Relaxed structures from a DFT study of gaseous Si(CF3); name: (trifluoromethyl)silicon

They can include metastable forms and fragments. An ion may have rearranged or come apart. Learned potentials proposed many of the starting structures.

The neutral form of Si(CF3) (1 C, 3 F and 1 Si atoms, doublet), relaxed in ωB97X-D3(BJ):
5
pbc="F F F"
Si 0.321 -0.408 1.804
F -0.314 -1.132 -0.661
C -0.006 0.067 -0.076
F -1.046 0.896 -0.312
F 1.045 0.576 -0.756

The cation of Si(CF3) (1 C, 3 F and 1 Si atoms, charge +1, singlet), relaxed in ωB97X-D3(BJ):
5
pbc="F F F"
Si 0.698 1.484 -0.409
F -0.629 -1.364 -0.124
C -0.081 -0.439 0.53
F 0.029 1.031 -1.757
F -0.017 -0.713 1.76

The anion of Si(CF3) (1 C, 3 F and 1 Si atoms, charge -1, triplet), relaxed in ωB97X-D3(BJ):
5
pbc="F F F"
Si 0.361 -0.344 1.882
F -0.337 -1.108 -0.791
C -0.009 0.009 -0.048
F -1.056 0.876 -0.292
F 1.041 0.567 -0.75
